Relaxed point defects in Ga2Si2O7 (C2/c)

Each is one defect in a periodic cell, named by the atoms that it adds and removes. Nearby atoms may have rearranged, and its site needn't be the most stable one. Unless it was free, the lattice is the bulk crystal's, which may come from another functional.

One O vacancy (Ga16O55Si16, charge +2), loosely relaxed in r2SCAN:
87
Lattice="3.3735 0 -8.9344 6.9455 -7.9181 -0.2286 -6.9455 -7.9181 0.2286" pbc="T T T"
Ga 8.958 -7.334 -8.953
Ga 5.716 -11.084 -8.909
Ga 5.469 -3.423 -8.851
Ga 1.975 -7.384 -8.723
O 7.855 -8.544 -8.174
O 0.875 -8.597 -7.956
O 3.772 -7.188 -7.996
O 4.316 -4.564 -8.035
O 0.278 -11.173 -7.859
O 0.422 -3.202 -7.852
O 4.812 -9.838 -7.847
O -3.102 -7.146 -7.836
O 1.386 -5.82 -7.665
O 1.434 -13.7 -7.642
O -2.061 -9.723 -7.581
Si 4.468 -5.92 -7.197
Si 0.981 -9.911 -7.061
Si 1.035 -1.912 -7.021
O 6.003 -6.308 -6.87
O 2.505 -10.34 -6.701
O 2.549 -2.261 -6.588
O -0.921 -6.454 -6.549
Si 7.52 -5.918 -6.47
Si 4.033 -9.942 -6.369
Si -2.44 -6.862 -6.392
Si 4.101 -1.95 -6.397
Si 0.616 -5.976 -6.223
O 7.081 -9.744 -5.882
O 3.682 -5.773 -5.755
O 3.657 -13.799 -5.653
O 4.741 -11.235 -5.63
O 0.168 -9.734 -5.63
O 8.173 -7.2 -5.637
O 4.196 -8.617 -5.498
O -2.745 -8.3 -5.502
O 1.32 -7.214 -5.425
O 0.668 -4.63 -5.388
O 0.7 -12.534 -5.323
O -2.202 -10.995 -5.205
Ga 3.111 -7.359 -4.73
Ga -0.392 -11.307 -4.556
Ga -0.425 -3.422 -4.606
Ga 7.196 -8.477 -4.478
Ga 3.796 -4.499 -4.351
Ga 3.817 -12.405 -4.35
Ga -4.059 -7.292 -4.287
Ga 0.371 -8.466 -4.215
O 6.133 -7.229 -3.716
O 2.712 -11.194 -3.587
O 2.603 -3.347 -3.627
O 2.142 -8.594 -3.547
O -0.838 -7.263 -3.544
O -1.377 -12.558 -3.396
O -1.368 -4.676 -3.415
O -4.832 -8.686 -3.333
O 3.217 -6.084 -3.318
O -0.22 -10.042 -3.157
O -0.29 -2.127 -3.213
O -3.801 -5.979 -2.986
Si 2.834 -9.839 -2.759
Si 2.78 -2.046 -2.729
Si -0.723 -13.836 -2.582
Si -0.697 -5.955 -2.616
O 4.344 -9.456 -2.364
O 0.838 -5.597 -2.264
O -2.621 -9.608 -2.17
O 0.792 -13.444 -2.142
Si 5.855 -9.891 -2.008
Si 2.381 -5.943 -1.906
Si 2.315 -13.824 -1.791
Si -1.084 -9.935 -1.754
O 5.388 -6.072 -1.401
O 1.994 -9.939 -1.343
O 1.948 -2.144 -1.315
O 6.532 -8.62 -1.207
O -1.532 -6.079 -1.189
O 3.04 -4.663 -1.094
O -0.445 -8.625 -0.977
O 2.498 -7.24 -0.98
O 2.954 -12.607 -0.858
O -0.995 -3.295 -0.89
O -0.945 -11.229 -0.812
O -4.422 -7.296 -0.817
Ga 1.316 -8.408 -0.269
Ga -2.143 -12.424 -0.113
Ga -5.581 -8.479 -0.106
Ga -2.049 -4.532 -0.1

One O vacancy (Ga16O55Si16, charge +1, atomic moments summing to 0.6 μB), loosely relaxed in r2SCAN:
87
Lattice="3.3735 0 -8.9344 6.9455 -7.9181 -0.2286 -6.9455 -7.9181 0.2286" pbc="T T T"
Ga 8.951 -7.339 -8.964
Ga 5.427 -11.348 -8.775
Ga 5.482 -3.407 -8.844
Ga 2.012 -7.36 -8.727
O 7.858 -8.533 -8.163
O 0.892 -8.572 -7.969
O 3.78 -7.157 -8
O 4.346 -4.533 -7.99
O 0.298 -11.146 -7.859
O -3.101 -7.141 -7.867
O 0.352 -3.21 -7.891
O 1.425 -13.699 -7.651
O 4.879 -9.69 -7.74
O 1.381 -5.808 -7.668
O -2.069 -9.716 -7.593
Si 4.465 -5.91 -7.182
Si 1.001 -9.879 -7.064
Si 0.983 -1.951 -7.07
O 5.998 -6.312 -6.861
O 2.526 -10.272 -6.686
O 2.52 -2.29 -6.633
O -0.897 -6.533 -6.534
Si 7.513 -5.915 -6.479
Si -2.439 -6.852 -6.424
Si 4.063 -1.958 -6.425
Si 4.058 -9.876 -6.334
Si 0.624 -5.991 -6.226
O 7.092 -9.759 -5.881
O 3.663 -13.782 -5.695
O 3.682 -5.771 -5.738
O 4.721 -11.194 -5.586
O 0.176 -9.715 -5.635
O 8.157 -7.192 -5.642
O -2.784 -8.299 -5.538
O 4.219 -8.586 -5.407
O 1.346 -7.215 -5.407
O 0.645 -4.652 -5.377
O 0.689 -12.519 -5.35
O -2.216 -10.974 -5.21
Ga 3.111 -7.363 -4.664
Ga -0.394 -11.287 -4.574
Ga -0.443 -3.423 -4.619
Ga 7.182 -8.489 -4.489
Ga 3.799 -12.396 -4.354
Ga -4.063 -7.313 -4.341
Ga 3.807 -4.499 -4.349
Ga 0.395 -8.465 -4.198
O 6.142 -7.229 -3.71
O 2.666 -11.204 -3.595
O 2.625 -3.352 -3.609
O 2.137 -8.614 -3.479
O -0.82 -7.261 -3.542
O -1.361 -12.558 -3.413
O -4.838 -8.7 -3.361
O -1.377 -4.68 -3.416
O 3.232 -6.074 -3.288
O -0.227 -10.038 -3.166
O -0.297 -2.132 -3.212
O -3.783 -6.025 -3.053
Si 2.793 -9.899 -2.677
Si 2.792 -2.032 -2.738
Si -0.696 -13.828 -2.59
Si -0.692 -5.949 -2.615
O 4.326 -9.514 -2.342
O 0.847 -5.584 -2.275
O 0.826 -13.451 -2.183
O -2.614 -9.563 -2.192
Si 5.847 -9.914 -2.001
Si 2.378 -5.943 -1.885
Si 2.361 -13.832 -1.845
Si -1.08 -9.907 -1.759
O 5.415 -6.058 -1.406
O 1.985 -10.018 -1.259
O 1.968 -2.134 -1.32
O 6.523 -8.626 -1.217
O -1.506 -6.078 -1.188
O 3.039 -4.665 -1.07
O 3.07 -12.604 -1.047
O -0.418 -8.622 -0.972
O 2.499 -7.24 -0.968
O -0.948 -3.307 -0.874
O -0.982 -11.213 -0.838
O -4.422 -7.302 -0.848
Ga 1.371 -8.46 -0.236
Ga -2.136 -12.418 -0.111
Ga -5.587 -8.471 -0.124
Ga -2.106 -4.492 -0.116

One Ga vacancy (Ga15O56Si16, charge -3), loosely relaxed in r2SCAN:
87
Lattice="3.3735 0 -8.9344 6.9455 -7.9181 -0.2286 -6.9455 -7.9181 0.2286" pbc="T T T"
Ga 8.993 -7.368 -8.901
Ga 5.577 -11.294 -8.776
Ga 5.457 -3.439 -8.831
Ga 1.979 -7.384 -8.7
O 7.861 -8.642 -8.279
O 4.369 -12.495 -8.16
O 4.244 -4.603 -8.105
O 3.759 -7.198 -8
O 0.319 -11.196 -7.914
O 0.891 -8.601 -7.906
O 4.946 -9.715 -7.753
O 0.445 -3.229 -7.773
O 1.345 -13.732 -7.714
O -3.14 -7.179 -7.746
O -2.037 -9.78 -7.58
O 1.366 -5.817 -7.623
Si 4.381 -13.76 -7.161
Si 4.394 -5.916 -7.186
Si 1.046 -9.972 -7.097
Si 1.1 -1.907 -6.986
O 2.589 -10.379 -6.862
O 5.939 -6.195 -6.871
O -1.019 -6.195 -6.549
Si 7.522 -5.995 -6.477
O 2.662 -2.079 -6.53
Si 4.061 -9.906 -6.361
Si 0.521 -5.895 -6.211
Si -2.675 -9.829 -6.055
O 3.491 -13.512 -5.878
O 8.093 -7.322 -5.852
O 7.169 -9.772 -5.837
O 3.556 -5.821 -5.765
O 0.315 -9.899 -5.645
O 4.798 -3.331 -5.59
O 4.753 -11.117 -5.533
O 4 -8.55 -5.528
O 1.055 -7.233 -5.418
O 0.728 -12.611 -5.324
O 0.718 -4.597 -5.299
O -2.071 -8.626 -5.212
Ga 2.82 -7.441 -4.68
Ga -0.372 -11.398 -4.574
Ga -0.46 -3.38 -4.573
Ga -0.314 -8.463 -4.538
Ga 7.479 -8.405 -4.496
Ga 3.826 -4.559 -4.371
Ga 3.693 -12.597 -4.334
O 6.235 -7.302 -3.698
O 2.701 -11.213 -3.609
O 2.801 -3.302 -3.573
O 2.043 -8.652 -3.491
O -1.344 -12.668 -3.412
O -1.384 -4.688 -3.431
O 3.116 -6.093 -3.333
O -0.376 -10.044 -3.239
O -4.843 -8.645 -3.182
O -0.682 -7.275 -3.249
O -0.279 -2.127 -3.186
O -3.671 -6.039 -2.946
Si 2.779 -9.877 -2.744
Si -0.63 -13.909 -2.582
Si -0.692 -5.874 -2.551
Si -4.148 -9.87 -2.474
O 4.317 -9.471 -2.358
O 0.868 -13.471 -2.158
O 0.826 -5.382 -2.213
Si 5.848 -9.871 -2.017
O -2.639 -9.474 -2.024
Si 2.318 -5.917 -1.906
Si -1.118 -9.919 -1.781
Si -4.51 -5.927 -1.619
O 5.437 -6.126 -1.418
O 2.003 -10.042 -1.272
O 1.982 -2.16 -1.267
O 6.559 -8.629 -1.189
O -1.444 -6.031 -1.09
O 3.046 -4.701 -1.076
O 3.093 -12.569 -0.976
O 2.393 -7.228 -1.006
O -1.008 -11.278 -0.95
O -0.439 -8.709 -0.894
O -1.003 -3.265 -0.874
O -4.41 -7.216 -0.65
Ga 1.341 -8.491 -0.255
Ga -2.122 -12.467 -0.164
Ga -2.077 -4.488 -0.072
Ga -5.556 -8.468 -0.023

One Ga vacancy (Ga15O56Si16, charge -2, atomic moments summing to 0.9 μB), loosely relaxed in r2SCAN:
87
Lattice="3.3735 0 -8.9344 6.9455 -7.9181 -0.2286 -6.9455 -7.9181 0.2286" pbc="T T T"
Ga 8.977 -7.366 -8.919
Ga 5.579 -11.283 -8.772
Ga 5.462 -3.444 -8.841
Ga 1.989 -7.393 -8.697
O 7.845 -8.618 -8.248
O 4.394 -12.519 -8.135
O 4.267 -4.619 -8.106
O 3.764 -7.206 -7.992
O 0.32 -11.202 -7.916
O 0.895 -8.607 -7.911
O 0.442 -3.228 -7.784
O 1.351 -13.724 -7.719
O 4.941 -9.726 -7.75
O -3.153 -7.195 -7.735
O -2.039 -9.794 -7.587
O 1.355 -5.824 -7.623
Si 4.395 -13.803 -7.157
Si 4.402 -5.925 -7.18
Si 1.044 -9.975 -7.098
Si 1.1 -1.914 -6.992
O 5.949 -6.226 -6.857
O 2.585 -10.391 -6.846
O -1.02 -6.225 -6.515
Si 7.522 -5.977 -6.493
O 2.659 -2.097 -6.546
Si 4.055 -9.904 -6.359
Si 0.529 -5.908 -6.203
Si -2.68 -9.843 -6.064
O 3.476 -13.509 -5.873
O 7.17 -9.757 -5.838
O 8.131 -7.304 -5.843
O 3.558 -5.823 -5.766
O 0.301 -9.9 -5.651
O 4.797 -3.338 -5.598
O 4.751 -11.128 -5.528
O 4.012 -8.557 -5.517
O 1.063 -7.24 -5.41
O 0.734 -12.614 -5.318
O 0.714 -4.597 -5.305
O -2.094 -8.626 -5.223
Ga 2.83 -7.439 -4.677
Ga -0.379 -11.393 -4.574
Ga -0.332 -8.463 -4.551
Ga -0.444 -3.378 -4.572
Ga 7.457 -8.412 -4.488
Ga 3.81 -4.548 -4.377
Ga 3.728 -12.53 -4.346
O 6.221 -7.297 -3.719
O 2.689 -11.22 -3.593
O 2.79 -3.255 -3.608
O 2.057 -8.65 -3.483
O -1.354 -12.66 -3.417
O -1.388 -4.68 -3.418
O -0.713 -7.267 -3.272
O 3.114 -6.081 -3.338
O -0.378 -10.036 -3.246
O -4.846 -8.59 -3.158
O -0.26 -2.124 -3.184
O -3.657 -6.012 -2.935
Si 2.781 -9.873 -2.734
Si -0.649 -13.905 -2.598
Si -4.136 -9.848 -2.475
Si -0.691 -5.881 -2.547
O 4.326 -9.491 -2.361
O 0.861 -13.481 -2.186
O 0.825 -5.395 -2.213
Si 5.855 -9.882 -2.013
O -2.632 -9.455 -2.022
Si 2.322 -5.919 -1.906
Si 2.404 -13.854 -1.826
Si -1.109 -9.909 -1.783
O 5.437 -6.122 -1.424
O 2.009 -10.041 -1.263
O 1.98 -2.154 -1.28
O 6.549 -8.63 -1.188
O -1.455 -6.038 -1.092
O 3.049 -4.69 -1.094
O 3.085 -12.584 -0.986
O -0.998 -11.269 -0.951
O 2.41 -7.225 -1
O -0.426 -8.699 -0.902
O -0.992 -3.274 -0.87
O -4.432 -7.223 -0.646
Ga 1.348 -8.484 -0.251
Ga -2.123 -12.456 -0.174
Ga -2.065 -4.498 -0.066
Ga -5.568 -8.489 -0.018

One Si vacancy (Ga16O56Si15, charge -4), loosely relaxed in r2SCAN:
87
Lattice="3.3735 0 -8.9344 6.9455 -7.9181 -0.2286 -6.9455 -7.9181 0.2286" pbc="T T T"
Ga 5.615 -11.265 -8.928
Ga 9.052 -7.331 -8.924
Ga 5.449 -3.364 -8.816
O 4.547 -12.519 -8.142
O 7.934 -8.509 -8.118
O 3.818 -7.11 -8.034
O 0.298 -11.139 -7.904
O 4.82 -9.791 -7.859
O 4.441 -4.541 -7.916
O -3.063 -7.113 -7.805
O 1.401 -13.691 -7.687
O 1.233 -8.644 -7.685
O 1.255 -5.788 -7.687
O 0.364 -3.145 -7.715
O -2.062 -9.717 -7.531
Si 4.495 -5.962 -7.18
Si 1.115 -10.035 -6.989
Si -2.411 -5.854 -6.94
Si 1.026 -1.884 -6.947
O 2.558 -10.739 -6.775
O 6.033 -6.353 -6.778
O 2.559 -2.306 -6.595
Si 4.016 -10.074 -6.453
Si 7.563 -5.934 -6.466
O -0.944 -6.305 -6.404
Si 0.623 -5.905 -6.172
Si -2.85 -9.821 -6.092
O 3.573 -13.584 -5.874
O 7.16 -9.604 -5.753
O 3.841 -8.692 -5.746
O 8.255 -7.173 -5.664
O 3.685 -5.798 -5.745
O 4.829 -11.174 -5.557
O 0.307 -9.816 -5.566
O 4.747 -3.154 -5.462
O 0.665 -12.512 -5.377
O -2.72 -8.471 -5.269
O 1.342 -7.12 -5.343
O 0.756 -4.542 -5.33
Ga 3.321 -7.419 -4.587
Ga -0.381 -3.312 -4.573
Ga -0.428 -11.343 -4.535
Ga -3.839 -7.291 -4.409
Ga 3.724 -4.495 -4.399
Ga 7.291 -8.252 -4.271
Ga 3.808 -12.502 -4.238
Ga 0.502 -8.436 -4.227
O 5.18 -7.433 -3.894
O 2.72 -11.116 -3.744
O 2.6 -3.332 -3.596
O 2.245 -8.627 -3.471
O -1.427 -12.679 -3.44
O -0.644 -7.262 -3.422
O -1.272 -4.585 -3.385
O -4.774 -8.682 -3.338
O 3.075 -5.984 -3.295
O -0.265 -10.043 -3.186
O -3.398 -6.154 -3.129
O -0.282 -2.01 -3.131
Si 5.877 -6.253 -3.016
O 0.453 -14.639 -2.899
Si 2.759 -2.005 -2.726
Si 2.828 -9.965 -2.635
Si -0.716 -5.908 -2.574
O -2.638 -9.651 -2.154
O 4.345 -9.574 -2.177
O 0.795 -5.432 -2.152
Si 2.298 -5.912 -1.862
Si -1.094 -9.928 -1.769
Si -1.038 -1.977 -1.665
O 5.386 -6.119 -1.434
O 3.273 -12.077 -1.271
O 1.82 -9.937 -1.338
O 1.941 -2.129 -1.304
O 6.602 -8.602 -1.14
O -1.487 -6.021 -1.144
O -0.607 -8.617 -0.963
O 2.4 -7.258 -1.021
O 3.023 -4.669 -1.043
O -0.975 -11.28 -0.917
O -0.816 -3.261 -0.742
O -3.977 -7.47 -0.457
Ga -2.143 -12.434 -0.154
Ga 1.145 -8.394 -0.233
Ga -2.129 -4.434 -0.147
Ga -5.43 -8.365 -0.002
Ga -2.203 -7.369 -0.033

One Si vacancy (Ga16O56Si15, charge -3, atomic moments summing to 0.8 μB), loosely relaxed in r2SCAN:
87
Lattice="3.3735 0 -8.9344 6.9455 -7.9181 -0.2286 -6.9455 -7.9181 0.2286" pbc="T T T"
Ga 5.619 -11.324 -8.924
Ga 9.019 -7.335 -8.917
Ga 5.437 -3.366 -8.823
Ga 1.9 -7.313 -8.704
O 4.46 -12.482 -8.12
O 7.914 -8.524 -8.112
O 3.751 -7.138 -8.059
O 4.401 -4.576 -7.979
O 0.272 -11.141 -7.902
O 4.867 -9.789 -7.855
O 1.005 -8.611 -7.816
O -3.082 -7.102 -7.822
O 1.39 -13.694 -7.683
O 0.355 -3.166 -7.715
O 1.386 -5.748 -7.624
O -2.087 -9.724 -7.539
Si 4.472 -5.957 -7.192
Si 1.057 -9.993 -7.031
O 6.001 -6.406 -6.873
Si -2.433 -5.839 -6.947
Si 1.006 -1.902 -6.94
O 2.536 -10.613 -6.845
O 2.54 -2.326 -6.591
Si 4.021 -10.047 -6.465
O -0.933 -6.249 -6.472
Si 7.517 -5.954 -6.487
Si 0.624 -5.881 -6.162
Si -2.873 -9.824 -6.093
O 3.573 -13.605 -5.86
O 7.138 -9.615 -5.751
O 3.855 -8.644 -5.784
O 3.701 -5.797 -5.749
O 4.787 -11.158 -5.551
O 0.296 -9.79 -5.584
O 8.201 -7.171 -5.649
O 4.745 -3.156 -5.474
O 0.589 -12.523 -5.418
O 1.337 -7.126 -5.376
O -2.747 -8.466 -5.287
O 0.745 -4.541 -5.289
Ga 3.361 -7.416 -4.571
Ga -0.417 -3.307 -4.577
Ga -0.429 -11.327 -4.536
Ga -3.872 -7.299 -4.412
Ga 3.746 -4.489 -4.392
Ga 7.263 -8.254 -4.254
Ga 3.776 -12.537 -4.21
Ga 0.49 -8.414 -4.25
O 5.225 -7.426 -3.908
O 2.69 -11.137 -3.747
O 2.642 -3.33 -3.561
O 2.242 -8.614 -3.488
O -1.406 -12.675 -3.432
O -0.651 -7.262 -3.415
O -1.311 -4.597 -3.38
O -4.793 -8.686 -3.341
O 3.103 -5.989 -3.294
O -0.249 -10.029 -3.182
O -3.467 -6.178 -3.099
O -0.287 -2.025 -3.124
Si 5.901 -6.242 -2.996
O 0.469 -14.662 -2.827
Si 2.818 -9.956 -2.682
Si -0.703 -5.901 -2.58
Si -4.164 -9.901 -2.492
O -2.62 -9.569 -2.166
O 4.33 -9.603 -2.201
O 0.809 -5.425 -2.189
Si 2.309 -5.89 -1.873
Si -1.095 -9.911 -1.774
Si -1.056 -2 -1.669
O 5.365 -6.121 -1.429
O 1.867 -9.979 -1.347
O 1.962 -2.093 -1.291
O 3.23 -12.233 -1.223
O 6.562 -8.621 -1.127
O -1.442 -6.036 -1.13
O 2.412 -7.224 -1
O 3.019 -4.653 -1.047
O -1.007 -11.262 -0.925
O -0.499 -8.649 -0.926
O -0.839 -3.284 -0.753
Ga 1.289 -8.464 -0.258
O -3.94 -7.47 -0.344
Ga -2.146 -12.433 -0.15
Ga -2.143 -4.462 -0.141
Ga -5.507 -8.383 -0.003

One interstitial O atom (Ga16O57Si16, charge -2), loosely relaxed in r2SCAN:
89
Lattice="3.3735 0 -8.9344 6.9455 -7.9181 -0.2286 -6.9455 -7.9181 0.2286" pbc="T T T"
Ga 9.189 -7.44 -9.003
Ga 5.487 -11.345 -8.838
Ga 5.447 -3.395 -8.836
Ga 1.9 -7.388 -8.742
Ga -1.436 -8.222 -8.344
O 4.398 -12.636 -8.202
O 7.908 -8.503 -8.185
O 3.712 -7.201 -8.058
O 4.341 -4.614 -8.057
O 0.743 -8.692 -8.033
O 0.347 -3.174 -7.978
O 0.293 -11.253 -7.866
O 4.851 -9.769 -7.793
O -3.019 -7.189 -7.76
O 1.45 -13.746 -7.673
O 1.331 -5.802 -7.704
Si 7.957 -9.851 -7.36
O -1.984 -9.795 -7.405
Si 4.448 -5.977 -7.225
Si 0.937 -9.993 -7.063
O 5.982 -6.432 -6.971
O -0.861 -6.977 -6.886
Si -2.198 -5.898 -6.884
O 2.523 -2.38 -6.756
O 2.494 -10.234 -6.747
Si 7.492 -5.992 -6.544
Si 4.025 -9.853 -6.361
Si 4.023 -1.988 -6.302
Si 0.501 -5.907 -6.242
O -0.851 -4.909 -6.114
O 7.133 -9.803 -5.931
O 3.739 -13.735 -5.771
O 3.66 -5.843 -5.802
O 8.174 -7.222 -5.677
O 0.127 -9.843 -5.64
O 4.137 -8.479 -5.572
O 0.54 -12.582 -5.426
O 4.644 -11.023 -5.437
O 1.222 -7.219 -5.45
O 4.534 -3.288 -5.439
O -2.838 -8.597 -5.179
O 1.259 -4.657 -5.225
Ga -0.362 -3.551 -4.756
Ga 3.007 -7.356 -4.725
Ga 3.115 -4.447 -4.61
Ga -0.602 -11.451 -4.544
Ga 7.235 -8.536 -4.459
Ga -3.948 -7.328 -4.516
Ga 3.815 -12.413 -4.394
Ga 0.31 -8.528 -4.285
O 6.097 -7.287 -3.792
O 2.56 -11.309 -3.634
O 2.101 -8.704 -3.583
O -0.752 -7.277 -3.496
O 3.084 -6.039 -3.366
O -1.346 -4.699 -3.449
O 2.567 -3.231 -3.391
O -1.363 -12.629 -3.338
O -4.891 -8.571 -3.252
O -0.291 -2.202 -3.274
O -0.328 -10.067 -3.211
O -3.735 -6.065 -3.126
Si 6.252 -5.99 -2.857
Si 2.74 -9.985 -2.753
Si -0.694 -5.949 -2.615
Si -4.197 -9.782 -2.376
O 4.283 -9.68 -2.422
O 0.868 -13.635 -2.222
O -2.634 -9.402 -2.187
O 0.808 -5.514 -2.218
Si 5.86 -9.933 -2.053
Si 2.331 -5.948 -1.905
Si -1.158 -9.915 -1.798
Si -4.518 -5.95 -1.68
O 5.443 -6.133 -1.418
O 1.914 -10.065 -1.318
O 6.479 -8.668 -1.303
O 3.077 -12.549 -1.153
O -1.523 -6.098 -1.203
O 2.408 -7.315 -1.087
O 2.107 -1.96 -1.101
O -0.482 -8.663 -0.956
O 3.014 -4.732 -1.046
O -1.091 -11.205 -0.869
O -0.932 -3.354 -0.936
O -4.17 -7.228 -0.795
Ga 1.295 -8.494 -0.275
Ga -2.129 -12.523 -0.158
Ga -2.102 -4.5 -0.171

One interstitial O atom (Ga16O57Si16, charge -1, atomic moments summing to 0.9 μB), loosely relaxed in r2SCAN:
89
Lattice="3.3735 0 -8.9344 6.9455 -7.9181 -0.2286 -6.9455 -7.9181 0.2286" pbc="T T T"
Ga 9.182 -7.361 -8.94
Ga 5.486 -11.342 -8.842
Ga 1.883 -7.377 -8.756
Ga 5.436 -3.392 -8.833
Ga -1.359 -8.23 -8.323
O 4.393 -12.636 -8.213
O 7.991 -8.533 -8.203
O 3.701 -7.205 -8.056
O 4.324 -4.613 -8.064
O 0.733 -8.686 -8.025
O 0.353 -3.175 -7.982
O 0.295 -11.235 -7.869
O 4.863 -9.757 -7.793
O -2.995 -7.202 -7.81
O 1.436 -13.746 -7.655
O 1.323 -5.799 -7.706
O -1.99 -9.799 -7.403
Si 4.427 -5.974 -7.227
Si 0.94 -9.982 -7.05
Si 1.043 -1.96 -7.135
O -0.868 -6.982 -6.876
O 5.965 -6.418 -6.942
Si -2.199 -5.896 -6.897
O 2.501 -10.197 -6.743
O 2.537 -2.431 -6.732
Si 7.473 -5.973 -6.526
Si 4.036 -9.828 -6.359
Si 4.036 -2.008 -6.289
Si 0.492 -5.91 -6.25
O -0.865 -4.912 -6.132
O 7.138 -9.803 -5.954
O 3.72 -13.745 -5.793
O 3.63 -5.839 -5.81
O 0.116 -9.836 -5.639
O 8.13 -7.202 -5.628
O 0.573 -12.544 -5.451
O 4.168 -8.466 -5.539
O 1.207 -7.217 -5.451
O 4.636 -11.019 -5.444
O 4.549 -3.297 -5.409
O -2.854 -8.597 -5.194
O 1.238 -4.657 -5.234
Ga -0.383 -3.57 -4.792
Ga 2.985 -7.355 -4.731
Ga 3.077 -4.447 -4.628
Ga -0.579 -11.45 -4.546
Ga 7.283 -8.577 -4.486
Ga -3.942 -7.327 -4.51
Ga 3.788 -12.408 -4.416
Ga 0.284 -8.516 -4.29
O 2.506 -11.33 -3.656
O 2.073 -8.706 -3.595
O 6.15 -7.445 -3.516
O -0.779 -7.269 -3.496
O -1.273 -12.75 -3.41
O 3.092 -6.036 -3.369
O -1.364 -4.68 -3.45
O 2.559 -3.237 -3.388
O -0.287 -2.229 -3.317
O -0.342 -10.071 -3.215
O -4.882 -8.574 -3.248
O -3.722 -6.064 -3.129
Si 2.685 -10.004 -2.781
Si -0.696 -5.934 -2.628
Si -0.633 -13.907 -2.531
O 4.247 -9.716 -2.493
Si -4.199 -9.793 -2.368
Si 5.804 -9.966 -2.157
O -2.643 -9.408 -2.168
O 0.811 -5.499 -2.248
O 0.916 -13.667 -2.149
Si 2.329 -5.94 -1.912
Si -1.163 -9.915 -1.799
Si -4.454 -5.956 -1.659
O 6.406 -8.597 -1.454
O 5.45 -6.102 -1.371
O 1.902 -10.068 -1.324
O 3.11 -12.533 -1.157
O -1.495 -6.054 -1.197
O 2.403 -7.306 -1.088
O 2.073 -1.947 -1.1
O -0.496 -8.667 -0.951
O 3.006 -4.725 -1.04
O -1.089 -11.238 -0.917
O -0.923 -3.259 -0.897
O -4.079 -7.228 -0.775
Ga 1.285 -8.486 -0.28
Ga -2.079 -4.481 -0.159
Ga -2.152 -12.488 -0.13

One interstitial Ga atom (Ga17O56Si16, charge +3), loosely relaxed in r2SCAN:
89
Lattice="3.3735 0 -8.9344 6.9455 -7.9181 -0.2286 -6.9455 -7.9181 0.2286" pbc="T T T"
Ga 8.937 -7.369 -8.909
Ga 5.494 -3.355 -8.884
Ga 5.464 -11.321 -8.76
O 7.822 -8.587 -8.179
O 4.311 -4.498 -8.171
O 4.21 -12.409 -8.033
O 0.34 -11.036 -8.021
O 3.897 -7.092 -7.972
O 1.285 -8.49 -7.784
O -3.128 -7.123 -7.838
O 0.276 -3.274 -7.81
O 1.47 -13.685 -7.662
O 4.834 -9.709 -7.732
O -2.057 -9.719 -7.553
O 1.404 -5.776 -7.524
Si 4.37 -13.752 -7.189
Si 4.573 -5.763 -7.249
Si 1.05 -9.959 -7.042
Si 0.985 -1.989 -7.049
O 6.075 -6.107 -6.825
O 2.52 -10.515 -6.706
Ga 2.519 -7.308 -6.706
O 2.52 -2.38 -6.704
O -1.035 -6.115 -6.588
Si 3.99 -9.96 -6.368
Si 4.055 -1.989 -6.361
Si 0.67 -13.75 -6.221
Si 0.466 -5.765 -6.162
O 7.096 -9.719 -5.858
O 3.639 -5.776 -5.884
O 3.57 -13.686 -5.748
O 0.206 -9.709 -5.678
O 3.756 -8.49 -5.628
O 8.167 -7.123 -5.574
O 4.765 -3.274 -5.6
O 0.832 -12.409 -5.374
O 4.699 -11.037 -5.389
O 1.143 -7.092 -5.439
O -2.781 -8.587 -5.232
O 0.724 -4.499 -5.242
Ga -0.423 -11.32 -4.649
Ga 7.284 -8.46 -4.486
Ga -3.898 -7.37 -4.502
Ga -0.455 -3.355 -4.526
Ga 3.818 -4.595 -4.43
Ga 3.79 -12.453 -4.318
Ga 0.387 -8.418 -4.267
Ga 3.877 -7.811 -3.863
O 5.848 -7.374 -3.766
O -1.292 -12.696 -3.507
O 2.123 -8.706 -3.508
O 2.936 -3.289 -3.521
O 2.67 -11.352 -3.418
O -0.779 -7.3 -3.427
O -1.375 -4.697 -3.421
O -0.301 -10.043 -3.269
O -4.835 -8.634 -3.289
O 3.244 -6.136 -3.289
O -0.282 -2.075 -3.16
O -3.707 -6.143 -3.05
Si 6.197 -6.021 -2.832
Si 2.696 -9.976 -2.65
Si -0.685 -5.939 -2.595
Si -4.128 -9.87 -2.473
O 4.274 -9.326 -2.547
O 0.834 -13.917 -2.239
O 0.833 -5.501 -2.239
Si 5.794 -9.869 -2.004
O -2.608 -9.329 -1.931
Si 2.351 -5.939 -1.881
Si -1.029 -9.977 -1.827
Si -4.529 -6.022 -1.644
O 5.374 -6.141 -1.426
O 1.948 -2.076 -1.316
O 1.968 -10.043 -1.207
O 6.501 -8.634 -1.188
O -1.577 -6.136 -1.187
O -1.003 -11.35 -1.054
O 3.041 -4.697 -1.055
O 2.959 -12.699 -0.966
O -0.456 -8.706 -0.97
O 2.444 -7.299 -1.048
O -1.272 -3.289 -0.956
O -4.182 -7.378 -0.712
Ga -2.209 -7.814 -0.617
Ga -2.125 -12.452 -0.157
Ga 1.281 -8.419 -0.208
Ga -5.619 -8.461 0.01
Ga -2.15 -4.595 -0.044
